Relaxed structures from a DFT study of the reaction CH3(g) + H* → CH4(g) (abstraction by a radical) at a surface Si atom on H-covered Si(110)

They can include metastable forms, forms that only their symmetry keeps from distorting, and reference structures, such as a clean host or a free molecule. Many lattices were held, and may come from another functional. Learned potentials proposed many of the starting structures, and made any amorphous part.

A slab (1 C, 27 H and 60 Si atoms, net moment 1 μB), relaxed in r2SCAN+rVV10 with the first 24 atoms held:
88
Lattice="11.5311 0 0 0 10.8716 0 0 0 25" pbc="T T F"
H 0 0.499 6
H 3.844 0.499 6
H 7.687 0.499 6
H 1.922 3.578 6
H 5.766 3.578 6
H 9.609 3.578 6
H 0 5.934 6
H 3.844 5.934 6
H 7.687 5.934 6
H 1.922 9.014 6
H 5.766 9.014 6
H 9.609 9.014 6
Si 0 1.359 7.217
Si 3.844 1.359 7.217
Si 7.687 1.359 7.217
Si 1.922 2.718 7.217
Si 5.766 2.718 7.217
Si 9.609 2.718 7.217
Si 0 6.795 7.217
Si 3.844 6.795 7.217
Si 7.687 6.795 7.217
Si 1.922 8.154 7.217
Si 5.766 8.154 7.217
Si 9.609 8.154 7.217
Si 1.922 4.078 9.128
Si 5.765 4.079 9.126
Si 9.61 4.079 9.128
Si 0 5.435 9.128
Si 3.843 5.435 9.128
Si 7.687 5.435 9.128
Si 1.921 9.513 9.128
Si 5.765 9.513 9.128
Si 9.609 9.513 9.127
Si 0 10.87 9.128
Si 3.843 10.87 9.128
Si 7.687 10.869 9.125
Si 0 1.359 11.045
Si 3.844 1.359 11.045
Si 7.687 1.36 11.038
Si 1.922 2.717 11.044
Si 5.765 2.716 11.04
Si 9.609 2.717 11.043
Si 0 6.794 11.046
Si 3.844 6.794 11.046
Si 7.687 6.794 11.045
Si 1.922 8.152 11.044
Si 5.765 8.152 11.046
Si 9.609 8.153 11.044
Si 3.844 0 12.964
Si 7.687 0.004 12.956
Si 1.921 4.076 12.963
Si 5.766 4.071 12.959
Si 9.608 4.074 12.963
Si 3.845 5.432 12.963
Si 7.686 5.433 12.963
Si 11.53 5.433 12.963
Si 1.922 9.513 12.962
Si 5.767 9.514 12.962
Si 9.607 9.514 12.961
Si -0.001 10.87 12.962
Si 0 1.366 14.871
Si 3.845 1.369 14.873
Si 7.686 1.364 14.87
Si 1.921 2.708 14.87
Si 5.766 2.71 14.874
Si 9.608 2.705 14.872
Si 3.845 6.803 14.87
Si 7.686 6.802 14.871
Si 11.529 6.803 14.87
Si 1.921 8.142 14.868
Si 5.766 8.145 14.87
Si 9.607 8.145 14.868
H 0.001 0.494 16.086
H 3.843 0.497 16.088
H 7.697 0.456 16.055
H 1.919 3.58 16.085
H 5.756 3.605 16.069
H 9.611 3.579 16.084
H 3.845 5.934 16.086
H 7.687 5.931 16.086
H 11.528 5.934 16.086
H 1.922 9.013 16.084
H 5.765 9.015 16.086
H 9.607 9.014 16.084
H 8.138 2.232 18.194
H 6.491 1.35 18.287
C 7.075 2.254 18.385
H 6.606 3.167 18.721

A slab (1 C, 27 H and 60 Si atoms, net moment 1 μB), relaxed in r2SCAN+rVV10 with the first 24 atoms held:
88
Lattice="11.5311 0 0 0 10.8716 0 0 0 25" pbc="T T F"
H 0 0.499 6
H 3.844 0.499 6
H 7.687 0.499 6
H 1.922 3.578 6
H 5.766 3.578 6
H 9.609 3.578 6
H 0 5.934 6
H 3.844 5.934 6
H 7.687 5.934 6
H 1.922 9.014 6
H 5.766 9.014 6
H 9.609 9.014 6
Si 0 1.359 7.217
Si 3.844 1.359 7.217
Si 7.687 1.359 7.217
Si 1.922 2.718 7.217
Si 5.766 2.718 7.217
Si 9.609 2.718 7.217
Si 0 6.795 7.217
Si 3.844 6.795 7.217
Si 7.687 6.795 7.217
Si 1.922 8.154 7.217
Si 5.766 8.154 7.217
Si 9.609 8.154 7.217
Si 0 -0.001 9.128
Si 1.922 4.078 9.127
Si 5.765 4.078 9.128
Si 9.61 4.078 9.128
Si 0 5.435 9.128
Si 3.844 5.435 9.128
Si 7.687 5.434 9.127
Si 1.922 9.514 9.128
Si 5.765 9.513 9.128
Si 9.61 9.514 9.127
Si 3.844 10.87 9.128
Si 7.687 10.87 9.128
Si 0.001 1.359 11.044
Si 3.844 1.359 11.045
Si 7.687 1.359 11.044
Si 1.923 2.717 11.043
Si 5.766 2.717 11.045
Si 9.61 2.716 11.043
Si 0 6.796 11.044
Si 3.844 6.795 11.045
Si 7.687 6.796 11.042
Si 1.922 8.153 11.044
Si 5.766 8.153 11.045
Si 9.609 8.153 11.043
Si 0.001 0 12.962
Si 3.845 0 12.965
Si 7.687 0 12.963
Si 1.922 4.077 12.961
Si 5.767 4.076 12.963
Si 9.609 4.077 12.96
Si 0 5.435 12.962
Si 3.845 5.434 12.963
Si 7.688 5.435 12.958
Si 1.923 9.512 12.963
Si 5.766 9.512 12.964
Si 9.61 9.514 12.96
Si 0 1.368 14.87
Si 3.846 1.37 14.872
Si 7.687 1.368 14.871
Si 1.922 2.709 14.87
Si 5.767 2.713 14.875
Si 9.609 2.709 14.869
Si 0.001 6.803 14.87
Si 3.846 6.8 14.873
Si 7.693 6.801 14.866
Si 1.924 8.142 14.871
Si 5.769 8.14 14.872
Si 9.611 8.145 14.866
H -0.001 0.497 16.085
H 3.844 0.498 16.086
H 7.691 0.494 16.084
H 1.921 3.582 16.084
H 5.772 3.589 16.088
H 9.608 3.582 16.083
H 3.846 5.927 16.087
H 7.7 5.923 16.074
H 11.529 5.932 16.084
H 1.923 9.014 16.085
H 5.77 9.012 16.087
H 9.609 9.015 16.082
H 6.008 6.07 18.198
H 7.306 4.766 18.539
C 6.273 5.083 18.549
H 5.506 4.421 18.924

A slab (1 C, 27 H and 60 Si atoms, net moment 1 μB), relaxed in r2SCAN+rVV10 with the first 24 atoms held:
88
Lattice="11.5311 0 0 0 10.8716 0 0 0 25" pbc="T T F"
H 0 0.499 6
H 3.844 0.499 6
H 7.687 0.499 6
H 1.922 3.578 6
H 5.766 3.578 6
H 9.609 3.578 6
H 0 5.934 6
H 3.844 5.934 6
H 7.687 5.934 6
H 1.922 9.014 6
H 5.766 9.014 6
H 9.609 9.014 6
Si 0 1.359 7.217
Si 3.844 1.359 7.217
Si 7.687 1.359 7.217
Si 1.922 2.718 7.217
Si 5.766 2.718 7.217
Si 9.609 2.718 7.217
Si 0 6.795 7.217
Si 3.844 6.795 7.217
Si 7.687 6.795 7.217
Si 1.922 8.154 7.217
Si 5.766 8.154 7.217
Si 9.609 8.154 7.217
Si 3.844 -0.001 9.129
Si 7.687 0 9.13
Si 1.922 4.078 9.128
Si 5.765 4.079 9.123
Si 9.608 4.077 9.128
Si 0 5.433 9.126
Si 3.844 5.435 9.127
Si 7.687 5.435 9.127
Si 1.922 9.514 9.127
Si 5.766 9.514 9.13
Si 9.609 9.514 9.128
Si 0 10.87 9.127
Si 0.001 1.358 11.045
Si 3.845 1.36 11.049
Si 7.686 1.36 11.05
Si 1.922 2.716 11.044
Si 5.765 2.719 11.039
Si 9.61 2.716 11.044
Si 0 6.792 11.043
Si 3.844 6.796 11.044
Si 7.687 6.795 11.044
Si 1.92 8.15 11.041
Si 5.766 8.155 11.049
Si 9.61 8.15 11.041
Si 1.921 4.076 12.961
Si 5.765 4.085 12.959
Si 9.609 4.076 12.962
Si 0 5.434 12.962
Si 3.841 5.437 12.961
Si 7.69 5.437 12.961
Si 1.918 9.506 12.96
Si 5.766 9.513 12.972
Si 9.612 9.508 12.959
Si 0 10.869 12.961
Si 3.84 10.865 12.963
Si 7.691 10.868 12.966
Si 5.762 2.67 14.807
Si 3.837 1.368 14.875
Si 7.69 1.372 14.88
Si 11.529 1.365 14.869
Si 1.917 2.71 14.87
Si 9.611 2.711 14.872
Si 0 6.801 14.872
Si 3.844 6.798 14.873
Si 7.692 6.8 14.871
Si 1.922 8.141 14.871
Si 5.767 8.137 14.878
Si 9.611 8.143 14.868
H -0.001 0.495 16.084
H 3.85 0.5 16.091
H 7.677 0.503 16.095
H 1.915 3.58 16.085
H 9.617 3.583 16.086
H -0.001 5.928 16.085
H 3.839 5.919 16.082
H 7.703 5.921 16.078
H 1.923 9.014 16.083
H 5.767 9.006 16.095
H 9.611 9.017 16.081
H 5.874 4.409 17.319
C 6.074 4.804 18.317
H 5.871 5.875 18.327
H 7.12 4.629 18.569
H 5.432 4.303 19.041
